Relaxed structures: I41/a SrMoO4(001) on P-43m Cu3VSe4(100)

2 cells of SrMoO4(001) on 2 of Cu3VSe4(100), with [110] along [011]; the film is strained by +2.9% and +2.9% in the plane and −2.6% along its normal. The learned potential PET-MAD placed the film on the substrate, for up to three pairs of terminations. DFT then relaxed up to 6 Å on each side of the interface, with the rest of the substrate held and the rest of the film rigid, and the same atoms of each slab alone.

The interface (24 Cu, 14 Mo, 56 O, 32 Se, 14 Sr and 8 V atoms), relaxed in r2SCAN+rVV10:
148
Lattice="5.5464 5.5464 0 -5.5464 5.5464 0 0 0 56" pbc="T T F"
Cu 2.764 2.769 7.141
Se -1.466 4.08 8.234
Se 1.457 7.002 8.231
Se 1.376 1.379 8.289
Se -1.387 9.703 8.289
Cu -0.022 2.81 9.625
Cu -2.738 5.523 9.622
Cu 2.727 5.563 9.624
Cu 0.015 8.27 9.623
V 2.77 8.315 9.597
V 2.768 2.768 9.684
Se 1.412 4.126 11
Se -1.422 6.956 10.999
Se 4.125 6.958 10.979
Se 1.412 9.669 10.977
Cu -2.773 2.773 12.406
Cu 2.773 2.773 12.406
Se 1.415 1.415 13.821
Se -1.415 4.131 13.821
Se 4.131 4.131 13.821
Se 1.415 6.962 13.821
V -2.773 2.773 15.179
Cu 0 2.773 15.179
V 2.773 2.773 15.179
Cu -2.773 5.546 15.179
Cu 2.773 5.546 15.179
Cu 0 8.32 15.179
Se -1.415 1.415 16.537
Se -4.131 4.131 16.537
Se 1.415 4.131 16.537
Se -1.415 6.962 16.537
Cu -2.773 2.773 17.952
Cu 2.773 2.773 17.952
Se 1.415 1.415 19.368
Se -1.415 4.131 19.368
Se 4.131 4.131 19.368
Se 1.415 6.962 19.368
V -2.773 2.773 20.726
Cu 0 2.773 20.726
V 2.773 2.773 20.726
Cu -2.773 5.546 20.726
Cu 2.773 5.546 20.726
Cu 0 8.32 20.726
Se -1.415 1.415 22.083
Se -4.131 4.131 22.083
Se 1.415 4.131 22.083
Se -1.415 6.962 22.083
Cu 2.775 2.776 23.485
Cu 2.75 8.297 23.49
Se 1.404 1.411 24.892
Se -1.408 4.126 24.884
Se 1.387 6.952 24.89
Se -1.403 9.683 24.883
V 2.774 2.776 26.223
Cu 2.768 5.548 26.232
Cu -0.01 2.723 26.276
Cu -2.813 5.538 26.251
Cu -0.001 8.323 26.262
V 2.761 8.311 26.257
Se 1.498 4.102 27.632
Cu -0.938 4.612 27.633
Se -1.466 7.032 27.634
Se 4.049 6.981 27.627
Se 1.452 9.622 27.631
O -0.946 4.407 29.622
O 0.836 1.151 29.698
O 0.803 6.702 29.723
O -0.911 9.934 29.688
Sr 2.736 2.764 30.552
Sr 2.71 8.302 30.576
Mo -0.052 5.541 30.694
Mo 5.504 5.541 30.679
O -4.302 4.646 31.58
O 1.238 4.647 31.561
O -1.345 6.413 31.579
O 4.207 6.428 31.575
O -1.307 3.596 32.448
O 1.236 1.964 32.486
O 1.215 7.483 32.486
O -1.328 9.111 32.487
Mo -0.049 2.773 33.421
Mo -0.051 8.311 33.44
Sr -2.834 5.536 33.462
Sr 2.734 5.54 33.458
O -0.825 1.519 34.41
O 0.717 4.034 34.408
O -0.827 7.055 34.425
O 0.721 9.574 34.422
O -2.035 4.031 35.374
O 3.511 4.031 35.374
O -3.615 7.055 35.371
O 1.931 7.055 35.371
Mo 2.723 2.767 36.35
Sr -0.05 5.541 36.348
Sr 5.496 5.541 36.348
Mo 2.723 8.314 36.35
O -1.562 1.974 37.325
O 1.461 3.558 37.325
O -1.562 7.521 37.325
O 1.461 9.105 37.325
O -1.562 4.748 38.269
O 3.985 4.748 38.269
O -4.085 6.331 38.268
O 1.462 6.331 38.268
Sr -0.052 2.768 39.246
Mo -2.824 5.541 39.245
Mo 2.723 5.541 39.245
Sr -0.052 8.314 39.246
O -3.617 4.282 40.223
O 1.93 4.282 40.223
O -2.035 6.803 40.222
O 3.512 6.803 40.222
O 0.738 1.257 41.166
O -0.842 4.282 41.164
O 0.738 6.804 41.166
O -0.842 9.828 41.164
Sr 2.723 2.768 42.14
Mo -0.05 5.541 42.142
Mo 5.497 5.541 42.142
Sr 2.723 8.314 42.14
O -4.335 4.747 43.117
O 1.212 4.747 43.117
O -1.312 6.331 43.117
O 4.234 6.331 43.117
O 1.221 1.994 44.076
O -1.318 3.539 44.072
O 1.221 7.54 44.076
O -1.318 9.086 44.072
Mo -0.05 2.767 45.046
Mo -0.05 8.314 45.046
Sr -2.824 5.541 45.053
Sr 2.722 5.541 45.053
O -0.853 1.49 45.998
O 0.753 4.043 45.999
O -0.853 7.037 45.998
O 0.753 9.589 45.999
O -1.953 4.071 46.979
O 3.594 4.071 46.979
O -3.692 7.005 46.986
O 1.854 7.005 46.986
Mo 2.727 2.765 47.883
Sr -0.048 5.539 47.878
Sr 5.499 5.539 47.878
Mo 2.727 8.311 47.883
O -1.638 1.914 48.857
O 1.554 3.62 48.861
O -1.638 7.461 48.857
O 1.554 9.166 48.861

The strained slab of I41/a SrMoO4(001) alone (14 Mo, 56 O and 14 Sr atoms), relaxed in r2SCAN+rVV10:
84
Lattice="5.5464 5.5464 0 -5.5464 5.5464 0 0 0 33.6" pbc="T T F"
O 0.801 1.179 7.185
O -0.904 4.372 7.184
O 0.8 6.726 7.186
O -0.904 9.918 7.184
Sr 2.723 2.771 8.164
Mo -0.05 5.546 8.162
Mo 5.497 5.547 8.162
Sr 2.722 8.317 8.165
O -4.287 4.675 9.057
O 1.259 4.675 9.057
O -1.353 6.415 9.068
O 4.194 6.415 9.067
O 1.228 1.97 10.047
O -1.327 3.573 10.044
O 1.228 7.516 10.047
O -1.328 9.119 10.045
Mo -0.05 2.772 10.997
Sr -2.824 5.545 10.991
Sr 2.723 5.545 10.991
Mo -0.05 8.319 10.997
O -0.822 1.504 11.972
O 0.724 4.043 11.967
O -0.822 7.051 11.973
O 0.724 9.589 11.968
O -2.031 4.034 12.928
O 3.515 4.034 12.928
O -3.611 7.058 12.926
O 1.935 7.058 12.926
Mo 2.727 2.77 13.905
Sr -0.046 5.544 13.902
Sr 5.5 5.544 13.902
Mo 2.727 8.317 13.905
O -1.557 1.977 14.88
O 1.465 3.561 14.879
O -1.558 7.524 14.88
O 1.465 9.108 14.879
O -1.558 4.751 15.824
O 3.989 4.751 15.824
O -4.081 6.334 15.822
O 1.466 6.334 15.822
Sr -0.048 2.771 16.8
Mo -2.82 5.544 16.799
Mo 2.727 5.544 16.799
Sr -0.048 8.317 16.8
O -3.613 4.285 17.778
O 1.934 4.285 17.778
O -2.031 6.806 17.776
O 3.516 6.806 17.776
O 0.742 1.26 18.72
O -0.838 4.285 18.718
O 0.742 6.807 18.72
O -0.838 9.831 18.718
Sr 2.727 2.771 19.695
Mo -0.046 5.544 19.697
Mo 5.5 5.544 19.697
Sr 2.727 8.317 19.695
O -4.331 4.75 20.672
O 1.216 4.75 20.672
O -1.308 6.334 20.671
O 4.238 6.334 20.671
O 1.225 1.997 21.63
O -1.314 3.542 21.627
O 1.225 7.543 21.63
O -1.314 9.089 21.627
Mo -0.046 2.77 22.601
Sr -2.82 5.544 22.607
Sr 2.726 5.544 22.607
Mo -0.046 8.317 22.601
O -0.849 1.493 23.552
O 0.757 4.046 23.554
O -0.849 7.04 23.552
O 0.757 9.592 23.554
O -1.949 4.074 24.533
O 3.598 4.074 24.533
O -3.688 7.008 24.54
O 1.858 7.008 24.54
Mo 2.731 2.768 25.438
Sr -0.044 5.542 25.432
Sr 5.503 5.542 25.432
Mo 2.731 8.314 25.438
O -1.634 1.917 26.412
O 1.558 3.623 26.416
O -1.634 7.464 26.412
O 1.558 9.169 26.416
